Relaxed surfaces of Na4Al3Si3O12H (P-43n)

Miller indices refer to the conventional cell with roughly a = 8.7 Å. A slab's termination, or an adsorbate's site, needn't be the most stable one. Unless it was free, the lattice is the bulk crystal's, which may come from another functional.

A (110) slab (12 Al, 4 H, 16 Na, 48 O and 12 Si atoms), relaxed in r2SCAN:
92
Lattice="8.7292 0 0 0 12.3449 0 0 0 27.1649" pbc="T T F"
H 4.518 12.32 7.833
Na 2.537 0.179 8.018
O 0.214 0.035 8.112
O 4.596 6.152 8.153
Na 6.866 6.201 8.488
O 7.636 2.354 9.083
O 3.204 3.929 9.117
Si 8.71 1.184 9.276
Si 4.367 5.001 9.318
O 3.079 8.561 9.285
O 7.562 9.851 9.292
Al 4.354 7.444 9.376
Al 8.715 11.108 9.354
Na 5.785 12.288 9.437
O 1.458 1.732 9.671
O 5.837 4.426 9.686
Na 1.717 6.206 9.851
O 5.935 7.936 9.864
O 1.523 10.584 9.948
Al 6.602 2.988 10.332
Al 2.235 3.129 10.334
O 8.198 0.113 10.432
O 3.912 6.088 10.492
Si 2.205 9.222 10.481
Si 6.606 9.299 10.467
O 5.488 1.77 10.877
O 1.102 4.35 10.884
O 1.142 8.064 10.899
O 5.551 10.45 10.87
Na 1.414 0.046 11.706
O 3.132 2.63 11.758
O 7.468 3.524 11.774
O 8.096 6.096 11.795
O 7.368 8.868 11.844
O 3.064 9.576 11.818
O 3.718 0.045 11.851
Na 5.763 6.107 11.862
Si 4.33 1.548 11.978
Si 8.678 4.581 11.999
Al 8.664 7.735 12.097
Al 4.327 10.761 12.057
O 4.955 1.765 13.468
Na 7.319 1.913 13.483
Na 2.954 4.217 13.519
O 0.585 4.388 13.479
H 0.081 12.32 13.541
H 4.445 6.148 13.624
Na 7.318 10.389 13.646
O 0.591 7.938 13.697
Na 2.954 8.085 13.682
O 4.95 10.56 13.686
Al 4.3 1.562 15.068
Al 8.691 4.589 15.108
Si 8.695 7.721 15.187
Si 4.313 10.753 15.166
O 3.003 2.696 15.32
O 7.429 3.403 15.347
O 8.083 6.218 15.314
Na 1.398 12.28 15.303
O 7.497 8.802 15.407
O 3.103 9.696 15.391
O 3.731 12.269 15.37
Na 5.778 6.218 15.459
O 5.507 1.892 16.266
O 1.187 4.278 16.295
O 1.124 7.942 16.288
O 5.467 10.522 16.281
Si 6.569 3.049 16.684
Si 2.241 3.126 16.698
O 3.833 6.285 16.733
O 8.276 12.261 16.673
Al 2.237 9.16 16.833
Al 6.6 9.301 16.83
O 5.888 4.412 17.217
Na 6.082 0.033 17.314
O 1.571 1.763 17.301
O 5.823 7.905 17.494
O 1.472 10.599 17.479
Na 1.42 6.116 17.728
Al 8.719 1.271 17.789
Al 4.35 4.936 17.811
Si 0.003 11.174 17.847
O 7.443 2.388 17.88
O 3.198 3.679 17.873
Si 4.345 7.356 17.889
O 7.568 10.102 18.048
O 3.272 8.526 18.082
Na 2.501 0.029 18.677
O 0.232 12.325 19.012
O 4.579 6.208 19.053
Na 6.901 6.351 19.147
H 0.153 6.147 19.332

A (110) slab (12 Al, 4 H, 16 Na, 48 O and 12 Si atoms), relaxed in r2SCAN with the first 36 atoms held:
92
Lattice="8.7292 0 0 0 12.3449 0 0 0 25.6877" pbc="T T F"
O 3.178 8.812 10.316
O 7.543 9.706 10.316
Al 0 1.543 10.496
Al 4.365 4.629 10.496
Si 4.365 7.716 10.496
Si 0 10.802 10.496
H 4.365 0 12.039
Na 2.975 1.965 12.039
Na 7.34 4.208 12.039
H 0 6.172 12.039
O 5.012 7.916 11.973
Na 7.34 8.137 12.039
Na 2.975 10.38 12.039
O 0.647 10.601 11.973
O 0.647 1.744 12.105
O 5.012 4.429 12.105
Si 0 1.543 13.582
Si 4.365 4.629 13.582
Al 4.365 7.716 13.582
Al 0 10.802 13.582
O 8.082 0.066 13.783
O 7.543 2.639 13.763
O 3.178 3.533 13.763
O 3.717 6.107 13.783
O 3.085 8.878 13.829
O 7.45 9.64 13.829
Na 5.754 0 14.004
Na 1.389 6.172 14.004
O 1.186 1.724 14.679
O 5.551 4.449 14.679
O 5.644 7.962 14.745
O 1.28 10.555 14.745
Al 2.182 3.086 15.126
Al 6.547 3.086 15.126
Si 2.182 9.259 15.126
Si 6.547 9.259 15.126
O 8.323 6.229 7.144
O 3.958 12.289 7.144
Si 0.148 7.86 7.162
Si 4.512 10.658 7.162
O 7.462 8.563 7.624
O 3.097 9.955 7.624
Al 4.336 1.478 7.667
O 3.117 2.654 7.669
O 7.481 3.519 7.669
Al 8.701 4.694 7.667
Na 6.069 6.529 7.713
Na 1.705 11.988 7.713
O 1.174 7.891 8.493
O 5.538 10.627 8.493
O 5.719 1.793 8.59
O 1.354 4.379 8.59
Al 2.193 9.256 8.912
Al 6.557 9.262 8.912
Si 2.215 3.046 8.963
Si 6.58 3.126 8.963
O 1.294 1.767 9.33
O 5.658 4.405 9.33
O 5.555 7.896 9.425
O 1.19 10.621 9.425
Na 1.449 6.331 10.109
Na 5.814 12.187 10.109
O 7.497 2.757 10.248
O 3.132 3.415 10.248
O 3.709 6.231 10.336
O 8.074 12.287 10.336
O 1.288 7.968 15.517
O 5.653 10.549 15.517
O 5.611 1.71 15.665
O 1.247 4.463 15.665
Na 1.927 0.093 16.006
Na 6.292 6.08 16.006
O 3.106 2.339 16.407
O 7.47 3.833 16.407
O 7.407 8.785 16.438
O 3.042 9.732 16.438
Al 0.111 7.816 16.788
Al 4.475 10.701 16.788
Si 4.505 1.609 16.882
Si 0.14 4.563 16.882
O 4.059 0.011 16.983
O 8.424 6.162 16.983
H 5.416 8.952 17.876
H 1.051 9.565 17.876
O 0.731 8.717 18.225
O 5.096 9.801 18.225
O 4.962 2.271 18.253
O 0.598 3.901 18.253
Na 7.106 2.898 18.466
Na 2.741 3.274 18.466
Na 3.031 8.566 18.501
Na 7.395 9.951 18.501

A (111) slab (18 Al, 6 H, 24 Na, 72 O and 18 Si atoms), relaxed in r2SCAN with the first 63 atoms held:
138
Lattice="12.3449 0 0 6.1725 10.691 0 0 0 30.3731" pbc="T T F"
Na 12.345 2.269 11.761
Na 8.137 9.557 11.761
Na 16.553 9.557 11.761
Na 12.345 7.127 12.45
H 0 0 12.564
O 4.429 0.567 12.884
O 9.64 3.552 12.884
O 4.449 6.572 12.884
O 7.916 0.491 12.991
O 2.639 3.59 12.991
O 7.962 6.61 12.991
O 12.411 4.042 13.286
O 9.64 8.613 13.286
O 14.984 8.727 13.286
O 14.069 6.056 13.613
O 10.555 6.17 13.613
O 12.411 9.156 13.613
Al 10.802 4.455 13.823
Si 13.888 4.455 13.823
Si 9.259 7.127 13.823
Al 15.431 7.127 13.823
Al 10.802 9.8 13.823
Si 13.888 9.8 13.823
Na 4.208 2.429 14.281
Na 8.137 2.429 14.281
Na 6.172 5.832 14.281
Na 0 0 14.97
H 6.172 3.564 15.083
O 14.089 4.13 15.403
O 8.878 7.116 15.403
O 14.069 10.136 15.403
O 10.601 4.054 15.511
O 15.878 7.154 15.511
O 10.555 10.174 15.511
O 2.705 1.486 15.806
O 9.706 1.6 15.806
O 6.107 7.605 15.806
O 12.279 2.028 16.133
O 16.794 9.62 16.133
O 7.962 9.734 16.133
Si 3.086 0 16.343
Al 9.259 0 16.343
Al 1.543 2.673 16.343
Si 10.802 2.673 16.343
Si 4.629 8.018 16.343
Al 7.716 8.018 16.343
Na 10.38 5.993 16.801
Na 14.31 5.993 16.801
Na 12.345 9.396 16.801
Na 6.172 3.564 17.49
H 12.345 7.127 17.603
O 10.621 3.009 17.923
O 16.774 7.694 17.923
O 9.64 10.679 17.923
O 8.812 0.026 18.031
O 1.79 3.047 18.031
O 7.916 7.618 18.031
O 6.238 0.478 18.326
O 3.467 5.049 18.326
O 8.812 5.164 18.326
O 7.896 2.492 18.653
O 4.383 2.607 18.653
O 6.238 5.592 18.653
Na 0 0 7.632
O 9.698 0.918 8.035
O 2.119 1.834 8.035
O 6.701 7.939 8.035
O 13.261 4.323 8.773
O 9.459 7.736 8.773
O 14.315 9.322 8.773
Si 13.454 2.792 8.931
Si 8.036 8.335 8.931
Si 15.545 10.256 8.931
O 12.129 1.817 9.095
O 17.052 9.596 9.095
O 7.854 9.969 9.095
Al 2.518 0.771 9.372
Al 10.419 1.795 9.372
Na 10.671 5.922 9.408
Na 14.226 6.28 9.408
Al 5.581 8.125 9.372
Na 12.138 9.18 9.408
Na 6.172 3.564 10.019
O 3.806 0.159 10.327
O 10.304 3.216 10.327
H 12.345 7.127 10.294
O 4.408 7.315 10.327
O 9.348 0.514 10.418
O 1.943 2.338 10.418
O 7.226 7.839 10.418
O 6.284 0.484 10.789
O 3.449 5.007 10.789
O 8.784 5.201 10.789
O 4.605 2.519 11.183
O 7.861 2.729 11.183
O 6.051 5.443 11.183
Si 4.822 0.916 11.345
Al 7.854 0.989 11.34
Al 3.102 3.394 11.34
Si 9.141 3.718 11.345
Si 4.555 6.057 11.345
Al 7.561 6.307 11.34
Al 4.617 0.875 18.89
Si 7.716 0.881 18.888
Si 3.078 3.569 18.888
Al 9.279 3.561 18.89
Si 7.724 6.241 18.888
Al 4.621 6.255 18.89
Na 12.333 2.228 19.447
Na 12.345 7.127 19.425
Na 8.108 9.588 19.447
Na 16.594 9.567 19.447
H 0 0 19.632
O 10.744 6.056 20.162
O 14.074 6.276 20.162
O 12.217 9.05 20.162
O 4.272 0.31 20.535
O 7.912 0.471 20.454
O 9.94 3.545 20.535
O 2.625 3.603 20.454
O 7.981 6.616 20.454
O 4.305 6.836 20.535
Si 10.824 4.775 21.169
Al 13.981 4.835 21.212
Al 9.542 6.857 21.212
Si 15.142 6.986 21.169
Si 11.069 9.621 21.169
Al 13.513 9.69 21.212
O 12.34 4.294 21.47
O 9.894 8.549 21.47
O 14.801 8.539 21.47
Na 5.39 1.617 22.162
Na 8.249 3.86 22.162
Na 4.878 5.214 22.162
O 9.889 5.475 22.349
O 15.004 5.827 22.349
O 12.141 10.08 22.349
H 6.172 3.564 22.494
